Relaxed structures: Pm-3m Ni3Ge(111) on Fm-3m Al(111)

4 cells of Ni3Ge(111) on 13 of Al(111), with [01-1] along [3-41]; the film is strained by +1.8% and +1.8% in the plane and −1.1% along its normal. The learned potential PET-MAD placed the film on the substrate, for up to three pairs of terminations. DFT then relaxed up to 6 Å on each side of the interface, with the rest of the substrate held and the rest of the film rigid, and the same atoms of each slab alone.

The interface (78 Al, 24 Ge and 72 Ni atoms), relaxed in r2SCAN+rVV10:
174
Lattice="-2.8127 9.7434 0 -7.0317 -7.3076 0 0 0 38.4" pbc="T T F"
Al -7.033 -4.069 7.374
Al -4.221 -4.069 7.374
Al -8.44 -1.633 7.374
Al -5.627 -1.633 7.374
Al -2.814 -1.633 7.374
Al -7.033 0.803 7.374
Al -4.221 0.803 7.374
Al -1.408 0.803 7.374
Al -8.44 3.239 7.374
Al -5.627 3.239 7.374
Al -2.814 3.239 7.374
Al -4.221 5.675 7.374
Al -2.814 8.111 7.374
Al -7.03 -5.688 9.692
Al -5.624 -3.252 9.692
Al -7.03 -0.816 9.692
Al -4.217 -0.816 9.692
Al -1.405 -0.816 9.692
Al -8.436 1.62 9.692
Al -5.624 1.62 9.692
Al -2.811 1.62 9.692
Al -7.03 4.056 9.692
Al -4.217 4.056 9.692
Al -1.405 4.056 9.692
Al -5.624 6.492 9.692
Al -2.811 6.492 9.692
Al -5.625 -4.872 11.989
Al -7.032 -2.436 11.989
Al -4.219 -2.436 11.989
Al -8.438 0 11.989
Al -5.625 0 11.989
Al -2.813 0 11.989
Al 0 0 11.989
Al -7.032 2.436 11.989
Al -4.219 2.436 11.989
Al -1.406 2.436 11.989
Al -5.625 4.872 11.989
Al -2.813 4.872 11.989
Al -4.219 7.308 11.989
Al -7.032 -4.06 14.285
Al -4.219 -4.06 14.285
Al -8.438 -1.624 14.285
Al -5.625 -1.624 14.285
Al -2.813 -1.624 14.285
Al -7.032 0.812 14.285
Al -4.219 0.812 14.285
Al -1.406 0.812 14.285
Al -8.438 3.248 14.285
Al -5.625 3.248 14.285
Al -2.813 3.248 14.285
Al -4.219 5.684 14.285
Al -2.813 8.12 14.285
Al -4.233 4.065 16.548
Al -7.084 -5.659 16.555
Al -5.668 -3.23 16.561
Al -7.024 -0.778 16.56
Al -4.224 -0.827 16.555
Al -1.414 -0.848 16.562
Al -5.653 1.65 16.599
Al -2.845 1.593 16.588
Al -8.416 1.666 16.559
Al -1.423 4.049 16.603
Al -7.067 4.105 16.587
Al -5.619 6.516 16.603
Al -2.781 6.506 16.587
Al -0.019 0.017 18.731
Al -4.303 -2.493 18.837
Al -7.088 -2.328 18.838
Al -5.55 0.001 18.836
Al -4.319 2.48 18.831
Al -2.819 4.803 18.836
Al -5.581 4.938 18.833
Al -5.923 -4.755 18.888
Al -2.782 -0.281 18.892
Al -8.232 0.207 18.883
Al -1.666 2.262 18.939
Al -7.09 2.747 18.94
Al -3.971 7.207 18.942
Ni -5.83 -3.096 20.774
Ni -4.269 -1.028 20.783
Ni -6.847 -0.701 20.776
Ni -3.074 3.194 20.788
Ni -5.577 3.506 20.791
Ni -4.064 5.52 20.789
Ni -7.548 -4.828 20.95
Ni -1.916 -1.656 20.957
Ni -2.395 0.771 20.969
Ni -7.479 1.65 20.954
Ni -8.016 4.126 20.965
Ni -2.31 7.331 20.954
Ge -3.536 -3.637 21.158
Ge -4.951 1.23 21.151
Ge -1.425 4.883 21.152
Ge -0.023 0.016 21.281
Ge -5.647 -1.61 22.914
Ni -4.962 -4.06 23.003
Ni -7.355 -3.415 23.007
Ni -3.229 -2.185 23.011
Ni -8.116 -0.977 22.997
Ni -3.867 0.211 23.001
Ni -6.356 0.77 23.011
Ge -2.099 2.097 22.982
Ni -4.543 2.67 22.982
Ge -7.02 3.21 22.982
Ni -2.874 4.511 22.985
Ni -5.302 5.039 22.986
Ge -3.596 6.915 22.98
Ni -6.669 -5.842 23.076
Ni -1.469 -0.382 23.078
Ni -8.799 1.396 23.075
Ni -4.606 -2.629 25.003
Ni -7.048 -2 25
Ni -5.283 -0.198 25.004
Ni -1.073 1.046 25.027
Ni -3.522 1.643 24.997
Ni -5.984 2.241 24.991
Ni -8.443 2.845 25.027
Ni -1.778 3.479 24.993
Ge -4.238 4.073 25.046
Ni -6.702 4.67 24.998
Ni -2.493 5.908 24.999
Ni -4.953 6.502 24.993
Ni -3.2 8.33 25.027
Ge -6.343 -4.439 25.065
Ge -2.847 -0.798 25.065
Ge -7.748 0.408 25.064
Ni -5.295 -5.47 27.025
Ge -3.537 -3.639 27.017
Ni -5.996 -3.035 27.026
Ni -1.78 -1.816 27.025
Ni -4.239 -1.203 27.023
Ni -6.702 -0.598 27.025
Ge -0.021 0.015 27.017
Ni -2.48 0.619 27.026
Ge -4.943 1.233 27.017
Ni -7.402 1.837 27.026
Ni -0.723 2.451 27.023
Ni -3.186 3.056 27.025
Ni -5.645 3.669 27.023
Ge -1.427 4.887 27.017
Ni -3.886 5.491 27.026
Ni -2.129 7.323 27.023
Ni -6.705 -5.868 29.016
Ni -4.952 -4.053 29.02
Ni -7.399 -3.442 29.017
Ni -3.189 -2.214 29.016
Ge -5.643 -1.607 29.024
Ni -8.111 -0.996 29.016
Ni -1.437 -0.399 29.02
Ni -3.883 0.211 29.017
Ni -6.359 0.819 29.02
Ni -8.805 1.429 29.017
Ge -2.127 2.047 29.024
Ni -4.595 2.658 29.016
Ge -7.05 3.265 29.024
Ni -2.843 4.472 29.02
Ni -5.289 5.083 29.017
Ge -3.534 6.919 29.024
Ni -4.596 -2.619 30.979
Ni -7.044 -2.011 30.975
Ni -5.294 -0.188 30.982
Ni -1.08 1.035 30.979
Ni -3.528 1.643 30.975
Ni -6.002 2.253 30.979
Ni -8.45 2.861 30.975
Ni -1.778 3.466 30.982
Ni -6.7 4.684 30.982
Ni -2.487 5.907 30.979
Ni -4.935 6.515 30.975
Ni -3.185 8.338 30.982
Ge -6.351 -4.453 31.076
Ge -2.835 -0.799 31.076
Ge -7.758 0.419 31.076
Ge -4.242 4.072 31.076

The strained slab of Pm-3m Ni3Ge(111) alone (24 Ge and 72 Ni atoms), relaxed in r2SCAN+rVV10:
96
Lattice="-2.8127 9.7434 0 -7.0317 -7.3076 0 0 0 24" pbc="T T F"
Ge -3.534 -3.636 6.925
Ge -0.018 0.018 6.925
Ge -4.94 1.236 6.925
Ge -1.424 4.889 6.925
Ni -5.291 -5.463 7.026
Ni -5.994 -3.021 7.032
Ni -1.775 -1.809 7.026
Ni -4.237 -1.2 7.026
Ni -6.697 -0.591 7.026
Ni -2.478 0.633 7.032
Ni -7.4 1.851 7.032
Ni -0.721 2.454 7.026
Ni -3.181 3.063 7.026
Ni -5.643 3.672 7.026
Ni -3.884 5.505 7.032
Ni -2.128 7.326 7.026
Ni -6.699 -5.876 8.991
Ni -4.94 -4.045 8.992
Ni -7.404 -3.436 8.992
Ni -3.184 -2.223 8.991
Ge -5.644 -1.609 8.983
Ni -8.106 -1.005 8.991
Ni -1.424 -0.392 8.992
Ni -3.888 0.218 8.992
Ni -6.346 0.826 8.992
Ni -8.81 1.435 8.992
Ge -2.128 2.045 8.983
Ni -4.59 2.649 8.991
Ge -7.05 3.262 8.983
Ni -2.83 4.48 8.992
Ni -5.294 5.089 8.992
Ge -3.534 6.916 8.983
Ge -6.347 -4.454 10.996
Ni -4.592 -2.624 10.992
Ni -7.048 -2.018 10.992
Ge -2.831 -0.8 10.996
Ni -5.294 -0.19 10.991
Ge -7.754 0.418 10.996
Ni -1.076 1.03 10.992
Ni -3.532 1.636 10.992
Ni -5.998 2.248 10.992
Ni -8.454 2.854 10.992
Ni -1.778 3.463 10.991
Ge -4.238 4.072 10.996
Ni -6.7 4.681 10.991
Ni -2.482 5.902 10.992
Ni -4.938 6.508 10.992
Ni -3.184 8.335 10.991
Ni -5.295 -5.473 13.002
Ge -3.536 -3.642 12.995
Ni -5.995 -3.037 13.004
Ni -1.779 -1.819 13.002
Ni -4.238 -1.206 13
Ni -6.701 -0.601 13.002
Ge -0.02 0.012 12.995
Ni -2.479 0.616 13.004
Ge -4.942 1.23 12.995
Ni -7.402 1.834 13.004
Ni -0.722 2.448 13
Ni -3.185 3.053 13.002
Ni -5.645 3.666 13
Ge -1.426 4.884 12.995
Ni -3.886 5.488 13.004
Ni -2.129 7.32 13
Ni -6.704 -5.87 14.993
Ni -4.952 -4.056 14.997
Ni -7.398 -3.445 14.995
Ni -3.188 -2.217 14.993
Ge -5.643 -1.609 15.001
Ni -8.111 -0.999 14.993
Ni -1.436 -0.402 14.997
Ni -3.882 0.209 14.995
Ni -6.358 0.816 14.997
Ni -8.804 1.426 14.995
Ge -2.127 2.044 15.001
Ni -4.595 2.655 14.993
Ge -7.049 3.262 15.001
Ni -2.842 4.47 14.997
Ni -5.288 5.08 14.995
Ge -3.533 6.916 15.001
Ni -4.595 -2.622 16.956
Ni -7.043 -2.014 16.952
Ni -5.293 -0.191 16.959
Ni -1.08 1.032 16.956
Ni -3.527 1.64 16.952
Ni -6.002 2.25 16.956
Ni -8.45 2.858 16.952
Ni -1.778 3.463 16.959
Ni -6.7 4.681 16.959
Ni -2.486 5.904 16.956
Ni -4.934 6.512 16.952
Ni -3.184 8.335 16.959
Ge -6.35 -4.456 17.053
Ge -2.835 -0.802 17.053
Ge -7.757 0.416 17.053
Ge -4.241 4.069 17.053
